Relaxed structures from a DFT study of one CO molecule in amorphous SiO2

They can include metastable forms, forms that only their symmetry keeps from distorting, and reference structures, such as a clean host or a free molecule. Many lattices were held, and may come from another functional. Learned potentials proposed many of the starting structures, and made any amorphous part.

A cell of the film with one added CO (1 C, 73 O and 36 Si atoms), relaxed in r2SCAN+rVV10:
110
Lattice="11.7281 0.0129 -0.0083 0.0129 11.4017 0.174 -0.0083 0.174 11.5722" pbc="T T T"
Si 3.425 1.792 0.203
Si 11.503 8.746 0.227
O 2.529 0.459 0.256
Si 2.417 10.246 0.261
O 3.652 5.239 0.358
Si 5.253 5.368 0.472
O 0.843 9.913 0.504
O 8.784 6.451 0.879
O 7.86 11.163 0.923
O 11.374 3.25 1.079
O 3.258 9.424 1.389
O 10.895 8.011 1.547
O 5.897 9.427 1.535
O 3.817 2.43 1.647
Si 7.374 9.985 1.919
Si 9.391 7.502 1.952
O 8.414 8.773 2.043
O 5.461 5.625 2.06
Si 4.525 9.827 2.311
O 4.419 11.412 2.473
Si 0.077 3.653 2.585
Si 4.528 1.514 2.78
O 1.612 3.241 2.819
O 11.652 5.259 2.931
O 6.112 1.797 2.966
O 8.708 1.415 3.366
O 9.504 6.71 3.363
O 7.21 10.695 3.366
O 10.83 2.862 3.566
Si 4.9 5.566 3.59
Si 7.236 0.828 3.655
O 3.845 4.362 3.793
O 4.542 9.292 3.821
Si 2.736 3.206 3.989
O 3.608 1.827 4.076
O 8.332 3.858 4.128
Si 10.824 6.066 4.067
Si 9.393 2.624 4.205
O 4.109 6.843 4.178
O 6.249 5.481 4.47
O 11.544 7.323 4.816
Si 4.139 8.246 4.97
O 6.931 0.824 5.233
Si 7.299 4.528 5.196
O 1.877 3.273 5.348
O 10.491 5.022 5.282
O 2.679 8.66 5.546
O 9.589 2.224 5.756
O 6.415 3.363 5.887
O 9.691 8.949 5.941
Si 10.957 7.966 6.198
O 5.143 8.26 6.249
O 8.133 5.358 6.316
Si 6.529 1.846 6.41
Si 9.713 5.37 6.685
Si 1.956 3.653 6.896
O 2.189 5.26 6.926
O 0.455 8.692 6.95
O 9.289 11.224 6.921
O 5.125 1.36 6.982
Si 2.063 8.801 7.034
Si 9.194 1.374 7.075
O 10.294 6.804 7.122
O 7.233 9.519 7.072
Si 8.842 9.701 7.103
O 7.692 1.767 7.534
O 3.167 2.938 7.647
Si 5.871 8.798 7.593
O 0.619 3.245 7.681
O 2.469 10.184 7.769
O 9.977 4.344 7.889
O 2.724 7.619 7.955
O 10.231 1.775 8.232
Si 4.311 1.994 8.218
Si 2.214 6.13 8.28
Si 10.959 3.199 8.466
O 4.955 9.837 8.46
O 6.218 7.575 8.618
O 9.331 9.159 8.555
O 0.697 6.228 8.837
Si 3.553 10.507 8.943
O 3.678 0.708 8.961
O 5.329 2.901 9.115
C 0.156 11.183 9.24
O 3.072 5.345 9.408
O 0.781 0.634 9.468
O 7.924 6.083 10.016
Si 8.918 9.607 10.046
O 8.537 11.19 10.041
O 11.169 3.339 10.056
Si 6.861 7.317 10.086
Si 0.282 6.379 10.385
O 2.992 9.974 10.376
O 10.449 6.166 10.507
O 7.653 8.688 10.533
Si 5.918 2.736 10.626
O 7.363 2.037 10.664
O 2.706 3.143 10.907
Si 2.635 4.766 10.872
O 0.613 7.865 10.906
O 10.175 9.445 11.034
Si 8.363 0.848 11.092
Si 9.042 5.734 11.13
O 4.91 1.623 11.245
O 1.157 5.309 11.23
O 5.774 6.83 11.195
Si 10.352 3.105 11.441
O 5.905 4.161 11.431
O 9.752 1.597 11.493
O 9.114 4.165 11.5

A cell of the film with one added CO (1 C, 73 O and 36 Si atoms), relaxed in r2SCAN+rVV10:
110
Lattice="11.7281 0.0129 -0.0083 0.0129 11.4017 0.174 -0.0083 0.174 11.5722" pbc="T T T"
Si 3.392 1.837 0.226
Si 11.458 8.783 0.243
Si 2.333 10.33 0.232
O 2.444 0.539 0.267
O 3.669 5.267 0.357
Si 5.263 5.378 0.507
O 0.78 9.961 0.543
O 8.752 6.413 0.843
O 7.866 11.145 0.943
O 11.352 3.281 1.035
O 3.256 9.497 1.276
O 10.819 8.011 1.528
O 5.859 9.452 1.516
O 3.842 2.451 1.666
Si 9.33 7.467 1.931
Si 7.34 9.971 1.924
O 8.339 8.726 2.041
O 5.469 5.649 2.094
Si 4.477 9.848 2.27
C 2.143 6.802 2.446
Si 0.064 3.658 2.541
O 4.374 11.424 2.5
O 1.641 7.786 2.712
Si 4.505 1.519 2.82
O 1.611 3.284 2.771
O 11.594 5.253 2.899
O 6.089 1.766 3.06
O 8.713 1.351 3.348
O 9.44 6.665 3.337
O 7.17 10.662 3.381
O 10.841 2.816 3.497
Si 4.942 5.544 3.634
Si 7.24 0.788 3.692
O 3.861 4.362 3.8
O 4.434 9.245 3.754
Si 2.709 3.244 3.966
Si 10.764 6.039 4.048
O 3.547 1.844 4.087
Si 9.438 2.538 4.187
O 8.356 3.754 4.18
O 4.217 6.812 4.316
O 6.299 5.378 4.488
O 11.463 7.301 4.805
Si 4.125 8.268 4.99
Si 7.33 4.432 5.245
O 7.029 0.774 5.287
O 1.824 3.375 5.308
O 10.489 4.973 5.251
O 2.638 8.622 5.539
O 9.745 2.11 5.708
O 6.447 3.282 5.96
O 9.584 8.832 5.984
Si 10.903 7.909 6.211
O 5.12 8.412 6.265
O 8.173 5.248 6.372
Si 6.67 1.779 6.494
Si 9.763 5.275 6.689
Si 2.064 3.71 6.855
O 2.225 5.325 6.923
O 0.398 8.676 6.929
O 9.378 11.147 6.917
Si 2.007 8.821 7.016
O 5.317 1.247 7.144
Si 9.378 1.302 7.057
O 10.319 6.713 7.145
Si 8.815 9.671 7.14
O 7.197 9.614 7.176
O 3.402 3.023 7.391
O 7.902 1.767 7.548
Si 5.806 8.908 7.647
O 2.383 10.24 7.694
O 0.847 3.229 7.787
O 10.116 4.207 7.832
O 2.696 7.684 7.978
O 10.498 1.642 8.162
Si 4.367 2.03 8.184
Si 2.219 6.178 8.287
Si 11.126 3.105 8.451
O 4.855 9.931 8.491
O 9.319 9.136 8.59
O 6.137 7.665 8.659
O 0.703 6.266 8.844
O 3.527 0.828 8.872
Si 3.427 10.614 8.89
O 5.318 2.945 9.145
O 3.071 5.378 9.411
O 11.227 3.269 10.046
O 7.907 6.124 9.96
O 8.49 11.203 10.036
Si 6.834 7.348 10.092
Si 8.887 9.625 10.064
O 2.821 10.106 10.308
Si 0.272 6.425 10.385
O 10.439 6.19 10.474
O 7.63 8.707 10.564
O 7.32 2.023 10.706
Si 5.89 2.743 10.657
O 2.686 3.196 10.933
Si 2.632 4.816 10.883
O 0.58 7.912 10.921
O 10.156 9.509 11.034
Si 8.339 0.843 11.107
Si 9.025 5.738 11.067
O 4.854 1.626 11.23
O 1.157 5.37 11.242
O 5.79 6.832 11.224
Si 10.347 3.097 11.396
O 9.109 4.159 11.382
O 9.729 1.599 11.487
O 5.904 4.158 11.481

A cell of the film with one added CO (1 C, 73 O and 36 Si atoms), relaxed in r2SCAN+rVV10:
110
Lattice="11.7281 0.0129 -0.0083 0.0129 11.4017 0.174 -0.0083 0.174 11.5722" pbc="T T T"
O 2.449 0.545 0.199
Si 3.384 1.852 0.164
Si 11.453 8.803 0.152
Si 2.341 10.333 0.185
O 3.626 5.301 0.338
Si 5.232 5.403 0.449
O 0.775 9.981 0.436
O 8.778 6.466 0.773
O 7.82 11.171 0.872
O 11.357 3.302 0.958
O 3.201 9.493 1.287
O 10.85 8.06 1.473
O 5.837 9.45 1.48
O 3.824 2.472 1.604
Si 9.353 7.517 1.865
Si 7.32 9.992 1.862
O 5.466 5.656 2.034
O 8.349 8.768 1.97
O 4.363 0.048 2.238
Si 4.457 9.866 2.235
Si 0.06 3.694 2.463
O 1.594 3.283 2.712
Si 4.495 1.54 2.751
O 11.636 5.296 2.819
O 6.078 1.796 2.987
O 8.698 1.392 3.259
O 9.471 6.71 3.266
O 7.163 10.692 3.317
O 10.807 2.878 3.412
O 1.144 11.285 3.383
Si 7.231 0.822 3.617
Si 4.909 5.574 3.566
O 3.822 4.395 3.726
O 4.431 9.317 3.741
Si 2.693 3.255 3.905
O 3.548 1.864 4.027
Si 10.799 6.081 3.966
Si 9.411 2.581 4.107
O 8.315 3.785 4.118
O 4.146 6.86 4.171
C 0.479 10.802 4.167
O 6.247 5.423 4.454
O 11.498 7.337 4.736
Si 4.094 8.282 4.921
O 7.027 0.821 5.212
Si 7.297 4.472 5.187
O 10.486 5.01 5.158
O 1.81 3.377 5.251
O 2.617 8.656 5.489
O 9.736 2.128 5.618
O 6.421 3.321 5.91
O 9.59 8.852 5.91
Si 10.912 7.936 6.139
O 5.097 8.363 6.196
O 8.165 5.288 6.293
Si 6.663 1.814 6.426
Si 9.759 5.301 6.597
Si 2.061 3.711 6.797
O 9.34 11.167 6.835
O 2.254 5.322 6.868
O 0.393 8.686 6.897
Si 9.368 1.322 6.97
Si 1.999 8.833 6.975
O 5.323 1.255 7.082
O 10.323 6.732 7.062
O 7.183 9.59 7.071
Si 8.8 9.682 7.057
O 3.388 3.001 7.327
O 7.902 1.809 7.471
Si 5.797 8.887 7.563
O 0.841 3.249 7.736
O 10.108 4.219 7.729
O 2.372 10.245 7.672
O 2.699 7.688 7.919
O 10.496 1.655 8.069
Si 4.367 2.027 8.123
Si 2.229 6.18 8.229
Si 11.107 3.122 8.372
O 4.859 9.924 8.405
O 9.292 9.163 8.517
O 6.129 7.657 8.588
O 3.546 0.82 8.825
O 0.705 6.258 8.764
Si 3.445 10.607 8.846
O 5.308 2.959 9.076
O 3.076 5.399 9.372
O 7.882 6.134 9.92
O 11.179 3.288 9.968
Si 6.811 7.361 10.033
Si 8.862 9.645 9.994
O 8.474 11.226 9.976
Si 0.255 6.431 10.299
O 2.885 10.093 10.283
O 10.422 6.19 10.374
O 7.603 8.727 10.492
O 7.311 2.059 10.64
Si 5.875 2.769 10.591
Si 2.616 4.838 10.838
O 0.553 7.925 10.82
O 2.677 3.217 10.88
Si 8.317 0.868 11.046
Si 9.019 5.762 11.01
O 10.13 9.512 10.966
O 4.848 1.65 11.171
O 1.133 5.384 11.171
O 5.755 6.856 11.162
Si 10.329 3.117 11.336
O 9.708 1.619 11.436
O 5.864 4.187 11.408
O 9.096 4.188 11.353

A cell of the film with one added CO (1 C, 73 O and 36 Si atoms), relaxed in r2SCAN+rVV10:
110
Lattice="11.7281 0.0129 -0.0083 0.0129 11.4017 0.174 -0.0083 0.174 11.5722" pbc="T T T"
Si 3.419 1.811 0.244
O 2.515 0.483 0.292
Si 11.494 8.763 0.28
Si 2.403 10.27 0.292
O 3.646 5.255 0.407
Si 5.247 5.381 0.519
O 0.83 9.936 0.552
O 8.777 6.477 0.922
O 7.859 11.184 0.981
O 11.366 3.283 1.124
O 3.26 9.444 1.406
O 10.894 8.027 1.604
O 5.897 9.444 1.585
O 3.817 2.446 1.688
Si 9.387 7.52 2.002
Si 7.371 10.003 1.974
O 5.464 5.635 2.106
O 8.413 8.794 2.099
Si 4.516 9.844 2.345
O 4.409 11.428 2.512
Si 0.078 3.681 2.628
Si 4.519 1.528 2.826
O 1.614 3.269 2.855
O 6.103 1.809 3.025
O 11.656 5.285 2.977
O 8.709 1.434 3.4
O 9.497 6.72 3.408
O 7.203 10.713 3.421
O 10.834 2.883 3.607
Si 4.91 5.575 3.637
Si 7.238 0.848 3.704
O 3.854 4.372 3.841
O 4.518 9.305 3.855
Si 2.731 3.228 4.03
O 3.592 1.841 4.117
Si 10.823 6.088 4.112
O 8.336 3.862 4.191
O 4.123 6.853 4.227
Si 9.401 2.631 4.25
O 6.26 5.491 4.515
O 11.534 7.351 4.857
Si 4.131 8.26 5.01
O 6.96 0.851 5.288
Si 7.303 4.54 5.253
O 10.497 5.042 5.325
O 1.866 3.309 5.386
O 2.662 8.647 5.577
O 9.617 2.217 5.794
O 6.412 3.382 5.948
O 9.68 8.966 5.998
Si 10.953 7.988 6.244
O 5.128 8.299 6.295
O 8.141 5.369 6.371
Si 6.55 1.866 6.469
Si 9.723 5.386 6.731
Si 1.972 3.686 6.934
O 5.156 1.357 7.045
O 2.187 5.295 6.969
O 0.452 8.716 6.992
O 9.297 11.235 6.998
Si 9.219 1.39 7.126
Si 2.061 8.819 7.067
O 7.225 9.545 7.121
O 10.298 6.822 7.169
Si 8.833 9.715 7.162
O 7.723 1.804 7.585
O 3.213 2.982 7.644
Si 5.859 8.829 7.642
O 0.658 3.264 7.752
O 2.49 10.21 7.769
O 10.003 4.355 7.926
O 2.718 7.649 8.008
O 10.265 1.792 8.275
Si 4.32 2.018 8.253
Si 2.21 6.158 8.327
Si 10.985 3.218 8.517
O 4.955 9.872 8.517
O 9.309 9.164 8.615
O 6.204 7.603 8.665
O 0.693 6.253 8.885
O 3.647 0.745 8.987
Si 3.542 10.54 8.97
O 0.015 10.771 9.147
O 5.332 2.919 9.16
C 0.474 0.333 9.347
O 3.067 5.367 9.453
O 11.169 3.366 10.107
O 7.918 6.111 10.058
Si 6.846 7.338 10.132
Si 8.901 9.619 10.106
O 8.537 11.206 10.099
Si 0.277 6.401 10.433
O 2.957 10.011 10.395
O 10.444 6.188 10.552
O 7.628 8.712 10.59
O 7.358 2.052 10.717
Si 5.915 2.75 10.673
O 2.703 3.164 10.948
Si 2.63 4.787 10.917
O 0.607 7.886 10.959
Si 8.362 0.867 11.148
O 10.156 9.445 11.094
Si 9.035 5.759 11.172
O 5.763 6.843 11.24
O 4.902 1.635 11.282
O 1.153 5.33 11.276
O 9.75 1.621 11.545
Si 10.346 3.131 11.487
O 5.899 4.174 11.479
O 9.104 4.189 11.54

A cell of the film with one added CO (1 C, 73 O and 36 Si atoms), relaxed in r2SCAN+rVV10:
110
Lattice="11.5768 0.2785 -0.1733 0.2785 11.6497 -0.3982 -0.1733 -0.3982 12.0152" pbc="T T T"
O 2.84 7.279 -0.088
O 5.141 8.753 -0.088
Si 1.234 6.986 0.008
Si 5.298 3.139 0.094
O 0.291 8.315 0.116
Si 11.184 0.366 0.211
Si 0.32 3.049 0.596
Si 3.82 8.299 0.735
O 11.535 1.806 0.839
O 4.279 4.173 0.842
O 2.905 9.652 0.794
O 10.856 10.895 0.801
O 9.372 8.597 0.967
Si 10.856 9.295 1.014
O 1.822 3.316 1.111
O 10.867 4.332 1.122
O 5.788 2.06 1.222
O 1.048 6.263 1.424
Si 3.124 3.775 1.926
O 7.096 7.462 1.993
O 9.401 6.206 2.09
O 4.395 7.669 2.122
Si 8.699 7.652 2.13
Si 10.437 5.046 2.491
O 11.306 9.143 2.569
Si 5.155 1.801 2.716
O 3.711 2.538 2.789
O 2.754 4.991 2.928
Si 1.475 5.987 2.948
Si 5.816 7.865 2.922
O 4.884 0.256 3.128
O 5.974 9.446 3.191
O 9.74 3.933 3.388
O 0.128 5.303 3.539
O 9.023 8.343 3.577
O 6.183 2.526 3.727
O 1.824 7.334 3.757
Si 10.369 9.191 3.901
Si 5.473 10.798 3.885
C 1.258 0.746 3.959
O 0.991 1.844 4.08
O 5.865 7.001 4.295
O 9.917 10.683 4.297
O 9.411 1.667 4.534
Si 9.461 3.269 4.8
O 6.665 11.425 4.755
O 4.286 10.398 4.906
O 11.276 8.5 5.041
Si 6.456 3.278 5.125
O 7.984 3.777 5.231
Si 1.286 7.894 5.185
O 5.488 4.558 5.29
Si 9.564 0.401 5.522
O 2.068 9.242 5.579
Si 5.631 6.138 5.653
O 10.553 3.678 5.946
Si 3.248 10.193 6.122
O 1.568 6.692 6.219
O 6.241 2.186 6.304
O 4.249 6.676 6.304
O 10.919 0.612 6.377
Si 6.722 0.651 6.453
O 8.327 0.452 6.59
O 6.845 6.26 6.733
O 2.435 0.02 6.89
Si 2.869 6.352 7.099
Si 10.279 3.911 7.546
O 2.833 4.802 7.47
O 3.818 9.536 7.504
O 9.061 4.94 7.552
O 5.923 0.112 7.747
Si 10.896 1.107 7.92
O 3.218 2.325 7.937
Si 7.855 5.899 7.956
O 9.949 2.419 8.13
Si 2.363 0.981 8.177
O 10.63 11.476 8.335
O 2.759 7.286 8.417
O 7.154 9.539 8.372
O 0.811 1.289 8.495
O 11.469 4.517 8.472
O 8.519 7.286 8.473
Si 3.275 3.783 8.63
Si 6.744 11.069 8.694
Si 3.591 8.61 8.826
O 4.732 4.178 9.181
O 7.138 5.093 9.163
O 5.042 8.099 9.311
Si 8.113 8.602 9.297
O 2.969 0.25 9.468
Si 9.547 11.166 9.486
O 7.818 0.165 9.582
O 9.38 9.548 9.695
O 2.222 3.862 9.849
O 5.631 11.162 9.855
Si 0.655 4.177 10.079
Si 5.916 4.714 10.137
O 2.819 9.302 10.072
O 7.281 8.129 10.615
Si 4.033 0.353 10.663
Si 5.736 7.66 10.701
O 0.559 5.624 10.829
O 5.541 6.073 10.922
O 4.356 1.894 10.962
O 0.067 2.985 11.021
O 9.83 0.254 11.183
O 6.236 3.604 11.293
O 1.049 10.734 11.325
Si 2.535 10.138 11.446
O 3.345 -0.314 11.959

A cell of the film with one added CO (1 C, 73 O and 36 Si atoms), relaxed in r2SCAN+rVV10:
110
Lattice="11.5768 0.2785 -0.1733 0.2785 11.6497 -0.3982 -0.1733 -0.3982 12.0152" pbc="T T T"
O 3.815 11.721 -0.443
O 2.851 7.269 -0.09
O 5.152 8.75 -0.081
Si 1.243 6.987 0.003
Si 5.287 3.142 0.103
O 0.31 8.324 0.107
Si 11.207 0.371 0.211
C 7.8 11.201 0.476
Si 0.319 3.061 0.578
Si 3.828 8.289 0.736
O 11.555 1.815 0.833
O 2.912 9.642 0.799
O 10.889 10.897 0.806
O 4.286 4.189 0.855
O 9.397 8.594 0.962
Si 10.882 9.295 1.013
O 1.819 3.356 1.082
O 10.862 4.341 1.104
O 5.758 2.055 1.232
O 1.045 6.282 1.427
O 7.877 11.32 1.604
Si 3.115 3.789 1.92
O 7.102 7.486 1.986
O 9.392 6.205 2.087
O 4.4 7.657 2.122
Si 8.707 7.658 2.124
Si 10.434 5.048 2.478
O 11.322 9.141 2.571
Si 5.113 1.799 2.726
O 3.671 2.539 2.782
O 2.749 5.001 2.928
Si 1.471 5.997 2.949
Si 5.82 7.869 2.923
O 4.834 0.256 3.144
O 5.956 9.45 3.195
O 9.748 3.925 3.372
O 0.123 5.306 3.531
O 9.032 8.347 3.57
O 6.143 2.525 3.733
O 1.823 7.335 3.771
Si 10.377 9.192 3.899
Si 5.457 10.801 3.893
O 5.88 7 4.292
O 9.931 10.684 4.291
O 9.417 1.668 4.525
Si 9.456 3.27 4.786
O 6.651 11.437 4.751
O 4.28 10.388 4.92
O 11.275 8.496 5.046
Si 6.447 3.28 5.123
O 7.976 3.781 5.201
Si 1.284 7.889 5.201
O 5.483 4.563 5.295
Si 9.572 0.403 5.514
O 2.066 9.235 5.603
Si 5.63 6.143 5.652
O 10.543 3.687 5.934
Si 3.249 10.185 6.143
O 1.562 6.683 6.232
O 6.253 2.194 6.309
O 4.243 6.686 6.288
O 10.919 0.616 6.377
Si 6.726 0.654 6.45
O 8.33 0.448 6.577
O 6.833 6.266 6.742
O 2.436 0.01 6.911
Si 2.874 6.345 7.098
Si 10.271 3.919 7.535
O 2.855 4.793 7.458
O 9.049 4.944 7.541
O 3.83 9.528 7.52
O 5.933 0.112 7.745
Si 10.892 1.116 7.918
O 3.23 2.316 7.952
Si 7.849 5.905 7.96
O 9.942 2.429 8.121
Si 2.357 0.982 8.188
O 10.633 11.49 8.343
O 2.77 7.273 8.421
O 7.149 9.545 8.396
O 0.805 1.31 8.487
O 11.461 4.531 8.46
O 8.517 7.292 8.472
Si 3.282 3.78 8.631
Si 6.748 11.08 8.701
Si 3.604 8.594 8.836
O 4.733 4.18 9.194
O 7.139 5.096 9.171
O 5.053 8.078 9.321
Si 8.116 8.605 9.307
O 2.937 0.253 9.493
Si 9.55 11.171 9.493
O 7.824 0.176 9.583
O 9.387 9.551 9.695
O 2.216 3.871 9.837
O 5.622 11.188 9.845
Si 0.649 4.183 10.066
Si 5.922 4.708 10.148
O 2.833 9.288 10.082
O 7.295 8.111 10.625
Si 4.022 0.361 10.669
Si 5.749 7.647 10.713
O 0.559 5.625 10.828
O 5.553 6.062 10.946
O 4.329 1.905 10.975
O 0.056 2.988 11.003
O 9.841 0.253 11.193
O 6.237 3.589 11.299
O 1.067 10.737 11.322
Si 2.549 10.13 11.45

A cell of the film with one added CO (1 C, 73 O and 36 Si atoms), relaxed in r2SCAN+rVV10:
110
Lattice="11.5768 0.2785 -0.1733 0.2785 11.6497 -0.3982 -0.1733 -0.3982 12.0152" pbc="T T T"
O 2.841 7.262 -0.092
O 5.144 8.735 -0.092
Si 1.234 6.977 0.003
Si 5.297 3.122 0.089
O 0.294 8.309 0.114
Si 11.198 0.354 0.201
Si 0.325 3.044 0.583
Si 3.824 8.28 0.73
O 11.552 1.797 0.82
O 4.292 4.163 0.844
O 2.91 9.634 0.791
O 10.875 10.893 0.805
O 9.374 8.608 0.964
Si 10.864 9.293 1.013
O 1.829 3.322 1.087
O 10.869 4.313 1.122
O 5.774 2.031 1.212
O 1.046 6.256 1.421
Si 3.126 3.768 1.917
O 7.104 7.452 1.985
O 9.419 6.21 2.063
O 4.4 7.647 2.115
Si 8.706 7.65 2.12
Si 10.441 5.044 2.483
O 11.312 9.133 2.568
Si 5.142 1.783 2.709
O 3.697 2.522 2.779
O 2.758 4.984 2.92
Si 1.478 5.979 2.943
Si 5.822 7.851 2.913
O 4.871 0.241 3.131
O 5.971 9.433 3.178
O 9.723 3.953 3.389
O 0.132 5.295 3.536
O 9.028 8.33 3.572
O 6.175 2.515 3.712
O 1.309 0.24 3.799
O 1.829 7.325 3.755
C 1.044 1.341 3.902
Si 10.373 9.178 3.899
Si 5.471 10.781 3.881
O 5.875 6.991 4.288
O 9.92 10.67 4.294
O 9.441 1.657 4.503
O 6.669 11.404 4.746
Si 9.466 3.257 4.789
O 4.289 10.376 4.905
O 11.28 8.487 5.04
Si 6.45 3.259 5.114
O 7.983 3.735 5.235
Si 1.289 7.88 5.185
O 5.493 4.548 5.276
Si 9.573 0.397 5.505
Si 5.634 6.126 5.644
O 2.071 9.226 5.587
O 10.557 3.666 5.936
Si 3.254 10.175 6.126
O 1.569 6.673 6.215
O 6.213 2.166 6.287
O 4.25 6.664 6.289
Si 6.721 0.639 6.439
O 10.923 0.606 6.368
O 8.329 0.467 6.565
O 6.843 6.245 6.73
O 2.445 0.004 6.893
Si 2.874 6.333 7.09
Si 10.282 3.903 7.535
O 2.846 4.783 7.458
O 9.063 4.931 7.537
O 3.83 9.518 7.506
O 5.933 0.095 7.737
Si 10.898 1.099 7.911
O 3.226 2.309 7.947
Si 7.855 5.883 7.95
O 9.953 2.413 8.124
Si 2.366 0.966 8.178
O 10.631 11.467 8.324
O 2.766 7.266 8.409
O 7.154 9.525 8.372
O 0.813 1.28 8.486
O 11.47 4.514 8.46
O 8.516 7.271 8.47
Si 3.279 3.771 8.63
Si 6.748 11.057 8.689
Si 3.601 8.586 8.824
O 4.732 4.171 9.186
O 7.143 5.07 9.156
O 5.05 8.069 9.309
Si 8.116 8.589 9.293
O 2.959 0.232 9.473
Si 9.553 11.152 9.478
O 7.823 0.151 9.577
O 9.386 9.533 9.684
O 2.22 3.862 9.842
O 5.633 11.158 9.846
Si 0.653 4.175 10.069
Si 5.926 4.696 10.137
O 2.831 9.279 10.07
O 7.288 8.119 10.616
Si 4.031 0.34 10.66
Si 5.746 7.64 10.702
O 0.555 5.62 10.823
O 5.564 6.053 10.93
O 4.344 1.885 10.958
O 0.061 2.984 11.01
O 9.839 0.235 11.176
O 6.241 3.578 11.288
O 1.059 10.716 11.314
Si 2.545 10.118 11.441
O 3.633 11.315 11.56

A cell of the film with one added CO (1 C, 73 O and 36 Si atoms), relaxed in r2SCAN+rVV10:
110
Lattice="11.5768 0.2785 -0.1733 0.2785 11.6497 -0.3982 -0.1733 -0.3982 12.0152" pbc="T T T"
O 2.83 7.344 -0.052
O 5.129 8.82 -0.051
O 3.499 0.154 -0.017
Si 1.223 7.053 0.041
Si 5.289 3.205 0.134
O 0.282 8.384 0.149
Si 11.171 0.432 0.251
Si 0.309 3.119 0.616
Si 3.807 8.367 0.771
O 2.891 9.719 0.829
O 10.851 10.961 0.846
O 11.527 1.877 0.868
O 4.275 4.243 0.883
O 9.367 8.656 1.005
O 1.812 3.393 1.122
O 10.86 4.408 1.14
Si 10.85 9.36 1.052
O 5.775 2.124 1.262
O 1.034 6.335 1.46
Si 3.109 3.841 1.953
O 7.085 7.534 2.028
O 9.377 6.259 2.129
O 4.383 7.744 2.161
Si 8.688 7.713 2.166
Si 10.426 5.105 2.517
O 11.298 9.203 2.607
Si 5.13 1.864 2.752
O 3.682 2.596 2.812
O 2.736 5.053 2.96
Si 1.46 6.054 2.982
Si 5.807 7.937 2.959
O 4.862 0.318 3.164
O 5.97 9.516 3.236
O 9.753 3.968 3.403
O 0.11 5.372 3.57
O 9.017 8.4 3.614
O 6.147 2.592 3.771
O 1.813 7.397 3.796
C 1.158 0.801 3.912
Si 10.359 9.253 3.937
Si 5.459 10.867 3.924
O 0.954 1.901 4.111
O 5.856 7.068 4.33
O 9.905 10.745 4.331
O 9.376 1.729 4.585
Si 9.446 3.334 4.824
O 6.642 11.51 4.795
O 4.272 10.461 4.944
O 11.267 8.567 5.081
Si 6.446 3.354 5.158
O 7.971 3.871 5.227
Si 1.276 7.955 5.225
O 5.471 4.628 5.333
Si 9.546 0.459 5.564
O 2.063 9.299 5.627
Si 5.615 6.209 5.689
O 10.534 3.749 5.972
Si 3.24 10.256 6.165
O 6.265 2.269 6.348
O 1.551 6.748 6.255
O 4.233 6.753 6.333
O 10.903 0.675 6.415
Si 6.714 0.724 6.496
O 8.314 0.493 6.638
O 6.824 6.333 6.773
O 2.423 0.084 6.928
Si 2.857 6.419 7.133
O 2.837 4.87 7.504
O 3.818 9.607 7.547
Si 10.262 3.985 7.571
O 9.042 5.013 7.576
O 5.906 0.192 7.788
Si 10.881 1.183 7.955
O 3.214 2.391 7.972
Si 7.838 5.97 7.991
Si 2.35 1.052 8.21
O 9.932 2.495 8.158
O 2.742 7.359 8.446
O 7.134 9.612 8.409
O 10.618 11.56 8.383
O 0.797 1.371 8.518
O 11.452 4.593 8.498
O 8.501 7.357 8.508
Si 3.268 3.849 8.666
Si 6.725 11.142 8.733
Si 3.582 8.675 8.863
O 4.721 4.244 9.228
O 7.128 5.158 9.199
O 5.028 8.152 9.35
Si 8.096 8.675 9.331
O 2.944 0.325 9.51
Si 9.53 11.24 9.526
O 7.799 0.236 9.624
O 9.365 9.62 9.722
O 2.205 3.93 9.876
O 5.609 11.232 9.891
Si 0.64 4.247 10.105
O 2.81 9.369 10.109
Si 5.91 4.779 10.178
Si 4.012 0.424 10.701
Si 5.726 7.724 10.742
O 7.269 8.202 10.652
O 0.548 5.69 10.863
O 4.34 1.964 11.003
O 0.048 3.05 11.04
O 5.542 6.137 10.969
O 9.807 0.317 11.232
O 6.23 3.665 11.332
O 1.032 10.799 11.357
Si 2.519 10.205 11.481
